Relaxed surfaces of YB2C4 (Cmmm)

Miller indices refer to the conventional cell with roughly a = 3.9 Å, b = 10.1 Å, c = 3.6 Å. A slab's termination, or an adsorbate's site, needn't be the most stable one. Unless it was free, the lattice is the bulk crystal's, which may come from another functional.

A (001) slab (16 B, 32 C and 8 Y atoms), relaxed in r2SCAN:
56
Lattice="5.3846 0 0 2.6333 7.1894 0 0 0 30.0246" pbc="T T F"
Y 0 0 7.933
C 3.441 0.02 9.509
C 1.427 1.312 9.502
B 3.912 1.502 9.488
B 5.461 2.095 9.489
C 2.549 2.293 9.469
C 2.055 3.596 9.476
C 5.963 3.593 9.476
C 5.469 4.896 9.469
B 2.557 5.095 9.489
B 4.106 5.687 9.488
C 6.591 5.878 9.502
C 4.577 7.17 9.509
Y 4.009 3.595 11.272
Y 0 0 11.352
C 3.433 0.01 13.184
C 1.447 1.312 13.174
B 3.92 1.502 13.18
B 5.474 2.096 13.169
C 2.566 2.285 13.165
C 2.058 3.606 13.159
C 5.96 3.583 13.159
C 5.452 4.904 13.165
B 2.544 5.093 13.169
B 4.098 5.687 13.18
C 6.571 5.878 13.174
C 4.584 7.179 13.184
Y 0 0 15.025
Y 4.009 3.595 14.999
B 5.473 2.093 16.844
C 2.058 3.605 16.841
C 5.96 3.584 16.841
B 2.544 5.097 16.844
C 3.433 0.011 16.865
C 1.443 1.31 16.86
B 3.919 1.498 16.855
C 2.562 2.283 16.85
C 5.456 4.906 16.85
B 4.099 5.691 16.855
C 6.575 5.88 16.86
C 4.585 7.178 16.865
Y 4.009 3.595 18.672
Y 0 0 18.753
C 3.431 0.001 20.549
B 3.932 1.5 20.536
B 5.482 2.093 20.537
C 2.582 2.283 20.522
C 2.065 3.614 20.516
C 5.953 3.575 20.516
C 5.436 4.907 20.522
B 2.536 5.097 20.537
B 4.085 5.689 20.536
C 4.587 7.188 20.549
C 1.46 1.302 20.556
C 6.557 5.888 20.556
Y 4.009 3.595 22.092

A (001) slab (8 B, 16 C and 4 Y atoms), relaxed in r2SCAN with the first 14 atoms held:
28
Lattice="3.8489 0 0 1.9245 5.0289 0 0 0 28.184" pbc="T T F"
Y 0 0 11.331
B 1.924 0.831 13.172
C 0.707 1.818 13.172
C 3.142 1.818 13.172
C 2.631 3.211 13.172
C 5.067 3.211 13.172
B 3.849 4.197 13.172
Y 0 0 15.012
B 1.924 0.831 16.853
C 0.707 1.818 16.853
C 3.142 1.818 16.853
C 2.631 3.211 16.853
C 5.067 3.211 16.853
B 3.849 4.197 16.853
Y 0 0 7.767
B 1.924 0.833 9.473
C 0.708 1.815 9.466
C 3.141 1.815 9.466
C 2.633 3.214 9.466
C 5.065 3.214 9.466
B 3.849 4.196 9.473
Y 0 0 18.721
C 0.705 1.821 20.445
C 3.144 1.821 20.445
C 2.63 3.208 20.445
C 5.068 3.208 20.445
B 1.924 0.832 20.466
B 3.849 4.197 20.466

A (011) slab (24 B, 48 C and 12 Y atoms), relaxed in r2SCAN:
84
Lattice="7.6979 0 0 0 10.7103 0 0 0 25.6707" pbc="T T F"
Y 0 10.599 7.914
B 3.849 6.043 8.313
B 0 6.059 8.297
C 1.216 7.02 8.409
C 2.634 7.016 8.415
C 5.063 7.016 8.415
C 6.482 7.02 8.409
C 3.149 8.369 8.734
C 4.549 8.369 8.734
C 0.715 8.388 8.754
C 6.983 8.388 8.754
B 1.936 9.319 9.043
B 5.761 9.319 9.043
Y 1.927 4.782 9.394
Y 5.771 4.782 9.394
B 1.933 0.167 9.623
B 5.764 0.167 9.623
C 0.715 1.074 9.985
C 3.151 1.106 9.96
C 4.547 1.106 9.96
C 6.983 1.074 9.985
C 1.218 2.391 10.47
C 2.634 2.395 10.476
C 5.064 2.395 10.476
C 6.48 2.391 10.47
B 0 3.3 10.838
B 3.849 3.313 10.846
Y 0 9.444 11.118
Y 3.849 9.48 11.058
B 0 4.86 11.423
B 3.849 4.87 11.422
C 2.633 5.798 11.748
C 5.064 5.798 11.748
C 1.218 5.791 11.751
C 6.48 5.791 11.751
C 0.708 7.102 12.215
C 3.14 7.11 12.214
C 4.557 7.11 12.214
C 6.989 7.102 12.215
B 1.926 8.031 12.548
B 5.772 8.031 12.548
Y 1.933 3.457 12.835
Y 5.764 3.457 12.835
B 1.926 9.594 13.122
B 5.772 9.594 13.122
C 0.708 10.523 13.456
C 3.14 10.515 13.457
C 4.557 10.515 13.457
C 6.989 10.523 13.456
C 1.218 1.124 13.92
C 2.633 1.117 13.922
C 5.064 1.117 13.922
C 6.48 1.124 13.92
B 3.849 2.045 14.249
B 0 2.054 14.248
Y 3.849 8.145 14.613
Y 0 8.181 14.552
B 0 3.615 14.833
B 3.849 3.601 14.825
C 1.218 4.524 15.201
C 2.634 4.52 15.195
C 5.064 4.52 15.195
C 6.48 4.524 15.201
C 0.715 5.841 15.686
C 3.151 5.809 15.711
C 4.547 5.809 15.711
C 6.983 5.841 15.686
B 1.933 6.748 16.048
B 5.764 6.748 16.048
Y 1.927 2.133 16.277
Y 5.771 2.133 16.277
B 1.936 8.306 16.628
B 5.761 8.306 16.628
C 0.715 9.237 16.917
C 6.983 9.237 16.917
C 3.149 9.256 16.937
C 4.549 9.256 16.937
C 1.216 10.605 17.262
C 2.634 10.609 17.256
C 5.063 10.609 17.256
C 6.482 10.605 17.262
B 0 0.856 17.374
B 3.849 0.872 17.357
Y 0 7.026 17.757

A (021) slab (8 B, 16 C and 4 Y atoms), relaxed in r2SCAN:
28
Lattice="3.8489 0 0 1.9245 6.2322 0 0 0 26.1993" pbc="T T F"
B 3.849 3.455 7.996
C 2.633 4.36 8.353
C 5.065 4.36 8.353
Y 1.924 1.922 8.645
C 3.139 5.564 9.06
C 4.559 5.564 9.06
B 3.849 0.13 9.633
B 3.849 1.461 10.629
C 1.218 2.259 11.205
C 2.631 2.259 11.205
Y 3.849 5.94 11.623
C 3.141 3.386 12.024
C 4.557 3.386 12.024
B 1.924 4.182 12.608
B 1.924 5.527 13.591
C 1.217 0.091 14.176
C 2.632 0.091 14.176
Y 3.849 3.768 14.576
C 0.707 1.217 14.995
C 3.142 1.217 14.995
B 1.924 2.015 15.57
B 1.924 3.347 16.566
C 3.139 4.145 17.139
C 4.559 4.145 17.139
Y 3.849 1.555 17.555
C 2.633 5.349 17.846
C 5.065 5.349 17.846
B 1.924 0.021 18.203
